Relaxed crystal structures

PdInF5 (P63/mmc), relaxed in r2SCAN:
{"group": "P6_3/mmc", "cell": {"a": 3.964, "c": 12.137}, "sites": [["Pd", "2a", 0, 0, 0], ["In", "2c", "1/3", "2/3", 0.25], ["F", "2d", "1/3", "2/3", 0.75], ["F", "4e", 0, 0, 0.1582], ["F", "4f", "1/3", "2/3", 0.0779]]}

PdInF5 (C2/c), relaxed in r2SCAN:
{"group": "C2/c", "cell": {"a": 7.703, "b": 7.956, "c": 7.612, "beta": 119.01}, "sites": [["In", "4a", 0, 0, 0], ["Pd", "4b", 0, 0.5, 0], ["F", "4e", 0, 0.0934, 0.25], ["F", "8f", 0.3121, -0.027, 0.1592], ["F", "8f", 0.0273, 0.2461, -0.0577]]}

PdInF5 (P21/c), relaxed in r2SCAN:
{"group": "P2_1/n", "cell": {"a": 13.609, "b": 5.03, "c": 5.897, "beta": 103.3}, "sites": [["In", "4e", 0.1372, 0.2668, 0.2833], ["Pd", "4e", 0.144, 0.7677, 0.7875], ["F", "4e", 0.0038, 0.0747, 0.2518], ["F", "4e", 0.1053, 0.4224, -0.0432], ["F", "4e", 0.1036, 0.599, 0.4487], ["F", "4e", 0.2004, 0.1088, 0.6191], ["F", "4e", 0.2091, -0.0605, 0.1487]]}

PdInF5 (P21), relaxed in r2SCAN:
{"group": "P2_1", "cell": {"a": 13.554, "b": 5.119, "c": 5.858, "beta": 104.12}, "sites": [["Pd", "2a", -0.0014, -0.0032, 0.7502], ["Pd", "2a", 0.2099, 0.5, 0.686], ["In", "2a", 0.2177, -0.0045, 0.1911], ["In", "2a", 0.4956, 0.5109, 0.7489], ["F", "2a", 0.0612, 0.843, 0.1052], ["F", "2a", 0.0529, 0.6579, 0.6014], ["F", "2a", 0.1511, 0.1649, 0.8541], ["F", "2a", 0.1533, 0.3194, 0.3292], ["F", "2a", 0.2464, 0.844, 0.5202], ["F", "2a", 0.2498, 0.6657, 0.029], ["F", "2a", 0.3564, 0.1626, 0.2066], ["F", "2a", 0.3554, 0.3405, 0.7064], ["F", "2a", 0.4535, 0.7049, 0.4273], ["F", "2a", 0.4553, 0.8289, 0.9252]]}

PdInF5 (P21), relaxed in r2SCAN:
{"group": "P2_1", "cell": {"a": 12.898, "b": 5.269, "c": 5.533, "beta": 96.19}, "sites": [["Pd", "2a", 0.0021, -0.0096, 0.2519], ["Pd", "2a", 0.2039, 0.5, 0.3141], ["In", "2a", 0.2116, -0.0061, 0.8205], ["In", "2a", 0.4949, 0.5071, 0.2488], ["F", "2a", 0.0612, 0.8424, 0.9144], ["F", "2a", 0.0553, 0.6407, 0.4222], ["F", "2a", 0.1436, 0.1434, 0.4791], ["F", "2a", 0.1403, 0.324, 0.9554], ["F", "2a", 0.2509, 0.8494, 0.1603], ["F", "2a", 0.2468, 0.6581, 0.6643], ["F", "2a", 0.352, 0.1491, 0.7579], ["F", "2a", 0.3486, 0.3483, 0.2435], ["F", "2a", 0.4532, 0.6901, 0.9236], ["F", "2a", 0.457, 0.8346, 0.4236]]}

PdInF5 (C2), relaxed in r2SCAN:
{"group": "C2", "cell": {"a": 66.211, "b": 5.165, "c": 5.83, "beta": 93.41}, "sites": [["Pd", "4c", 0.2709, -0.001, 0.4239], ["Pd", "4c", 0.271, 0.4992, 0.9249], ["Pd", "4c", 0.3127, -0.0036, 0.7741], ["Pd", "4c", 0.313, 0.4981, 0.274], ["Pd", "4c", 0.3547, 0.5, 0.6225], ["In", "4c", 0.3559, 0.9942, 0.1246], ["In", "4c", 0.412, 0.5089, 0.5636], ["In", "4c", 0.4128, 0.0109, 0.0626], ["In", "4c", 0.4709, 0.0095, 0.0204], ["In", "4c", 0.4706, 0.5098, 0.5202], ["F", "4c", 0.259, 0.1754, 0.1049], ["F", "4c", 0.259, 0.3221, 0.6058], ["F", "4c", 0.2826, 0.8244, 0.7443], ["F", "4c", 0.2831, 0.6759, 0.2444], ["F", "4c", 0.301, 0.1724, 0.4525], ["F", "4c", 0.301, 0.325, 0.9528], ["F", "4c", 0.325, 0.8388, 0.1025], ["F", "4c", 0.3235, 0.6603, 0.6019], ["F", "4c", 0.3429, 0.1658, 0.8159], ["F", "4c", 0.3429, 0.314, 0.292], ["F", "4c", 0.3619, 0.8427, 0.4418], ["F", "4c", 0.3626, 0.6674, 0.9486], ["F", "4c", 0.3834, 0.1601, 0.0805], ["F", "4c", 0.3838, 0.3466, 0.5826], ["F", "4c", 0.4036, 0.699, 0.2561], ["F", "4c", 0.404, 0.8279, 0.7561], ["F", "4c", 0.4209, 0.3306, 0.8747], ["F", "4c", 0.4209, 0.1937, 0.3709], ["F", "4c", 0.4413, 0.6495, 0.5409], ["F", "4c", 0.4418, 0.8645, 0.0417], ["F", "4c", 0.4627, 0.1884, 0.709], ["F", "4c", 0.4627, 0.33, 0.2087], ["F", "4c", 0.4788, 0.8307, 0.3323], ["F", "4c", 0.4789, 0.6888, 0.8314], ["F", "2a", 0, 0.6516, 0], ["F", "2b", 0, 0.8715, 0.5]]}

PdInF5 (Pnna), relaxed in r2SCAN:
{"group": "Pnna", "cell": {"a": 5.375, "b": 4.942, "c": 14.906}, "sites": [["Pd", "4c", 0.25, 0, 0.0593], ["In", "4c", 0.75, 0.5, 0.1522], ["F", "8e", 0.5878, 0.2502, 0.0503], ["F", "8e", 0.0618, 0.2636, 0.1485], ["F", "4d", 0.5989, 0.25, 0.25]]}

PdInF5 (C2221), relaxed in r2SCAN:
{"group": "C222_1", "cell": {"a": 4.985, "b": 15.723, "c": 5.028}, "sites": [["Pd", "4b", 0, 0.1928, 0.25], ["In", "4b", 0, 0.4096, 0.25], ["F", "8c", 0.332, 0.1968, 0.5345], ["F", "8c", 0.8178, 0.099, 0.496], ["F", "4a", 0.6662, 0, 0]]}

PdInF5 (C2221), relaxed in r2SCAN:
{"group": "C222_1", "cell": {"a": 5.074, "b": 78.251, "c": 4.976}, "sites": [["In", "4b", 0, 0.4811, 0.25], ["In", "4b", 0, 0.0382, 0.25], ["In", "4b", 0, 0.9239, 0.25], ["In", "4b", 0, 0.5954, 0.25], ["In", "4b", 0, 0.3674, 0.25], ["Pd", "4b", 0, 0.1536, 0.25], ["Pd", "4b", 0, 0.3243, 0.25], ["Pd", "4b", 0, 0.1965, 0.25], ["Pd", "4b", 0, 0.2819, 0.25], ["Pd", "4b", 0, 0.2393, 0.25], ["F", "4a", 0.6501, 0, 0], ["F", "8c", 0.8275, 0.0201, 0.5], ["F", "8c", 0.3275, 0.0371, 0.5], ["F", "8c", 0.8496, 0.0571, 0.5001], ["F", "8c", 0.3262, 0.0772, 0.4983], ["F", "8c", 0.8247, 0.0943, 0.5031], ["F", "8c", 0.3423, 0.1142, 0.4972], ["F", "8c", 0.8131, 0.1347, 0.4947], ["F", "8c", 0.3284, 0.1539, 0.5363], ["F", "8c", 0.8182, 0.1752, 0.4639], ["F", "8c", 0.3164, 0.1968, 0.538], ["F", "8c", 0.8151, 0.2179, 0.4598], ["F", "8c", 0.3143, 0.2394, 0.5405]]}

PdInF5 (C2/c), relaxed in r2SCAN:
{"group": "C2/c", "cell": {"a": 8.921, "b": 6.766, "c": 7.515, "beta": 112.68}, "sites": [["Pd", "4a", 0, 0, 0], ["In", "4e", 0, 0.541, 0.25], ["F", "4e", 0, 0.8567, 0.25], ["F", "8f", -0.0136, 0.3219, 0.0413], ["F", "8f", 0.2556, 1.0475, 0.1462]]}

PdInF5 (P21/c), relaxed in r2SCAN:
{"group": "P2_1/c", "cell": {"a": 26.75, "b": 4.769, "c": 5.488, "beta": 90.15}, "sites": [["Pd", "4e", 0.0596, 0.0001, 0.4922], ["Pd", "4e", 0.1796, 0, 0], ["In", "4e", 0.3068, 0.0449, 0.6262], ["In", "4e", 0.4348, 0.5387, 0.8671], ["F", "4e", 0.0338, 0.1784, 0.1881], ["F", "4e", 0.0862, 0.6805, 0.2943], ["F", "4e", 0.1521, 0.1806, 0.3007], ["F", "4e", 0.207, 0.6756, 0.1953], ["F", "4e", 0.2613, 0.1866, 0.3382], ["F", "4e", 0.3008, 0.6593, 0.4589], ["F", "4e", 0.3548, 0.1716, 0.3332], ["F", "4e", 0.3871, 0.6731, 0.1577], ["F", "4e", 0.4365, 0.1455, 0.0302], ["F", "4e", 0.4809, 0.6672, 0.1627]]}
